Relaxed point defects in Ho6TlGa2 (Immm)

Each is one defect in a periodic cell, named by the atoms that it adds and removes. Nearby atoms may have rearranged, and its site needn't be the most stable one. Unless it was free, the lattice is the bulk crystal's, which may come from another functional.

One Tl vacancy (Ga12Ho36Tl5), relaxed in r2SCAN:
53
Lattice="0 9.6176 0 0 0 -10.4743 -14.3498 -24.0439 15.7115" pbc="T T T"
Ho 0 1.828 -8.059
Ho 0 7.79 -8.059
Ho -2.862 0 -7.123
Ga 0 4.809 -6.501
Tl -4.739 -4.809 -5.237
Ho -2.082 -3.036 -5.237
Ga -4.774 -1.418 -5.237
Tl 0 0 -5.237
Ga -4.774 1.418 -5.237
Ho -2.082 3.036 -5.237
Ga 0 4.809 -3.973
Ho -2.862 0 -3.352
Ho -4.765 -6.758 -2.696
Ho -4.765 -2.859 -2.696
Ho 0 1.828 -2.415
Ho 0 7.79 -2.415
Ho -7.644 -4.809 -1.874
Ho -1.93 4.809 -1.885
Ga -4.805 0 -1.252
Ho -6.934 -11.368 0
Ho -6.934 -7.868 0
Tl -4.812 -4.809 0
Ho -2.568 -1.658 0
Ho -2.568 1.658 0
Ga 0 3.478 0
Ga 0 6.139 0
Ga -4.805 0 1.252
Ho -7.644 -4.809 1.874
Ho -1.93 4.809 1.885
Ho -9.584 -11.567 2.541
Ho -9.584 -7.668 2.541
Ho -4.765 -6.758 2.696
Ho -4.765 -2.859 2.696
Ho -12.42 -19.235 3.352
Ho -6.706 -9.618 3.363
Ga -9.545 -14.426 3.985
Ho -11.782 -16.084 5.237
Ho -11.782 -12.769 5.237
Tl -9.538 -9.618 5.237
Ho -7.416 -6.559 5.237
Ho -7.416 -3.059 5.237
Ga -9.545 -14.426 6.489
Ho -12.42 -19.235 7.122
Ho -6.706 -9.618 7.111
Ho -9.584 -11.567 7.933
Ho -9.584 -7.668 7.933
Ho -11.488 -14.426 8.589
Ho -12.268 -17.462 10.474
Ga -9.576 -15.845 10.474
Ga -9.576 -13.008 10.474
Ho -12.268 -11.391 10.474
Tl -9.611 -9.618 10.474
Ho -11.488 -14.426 12.36
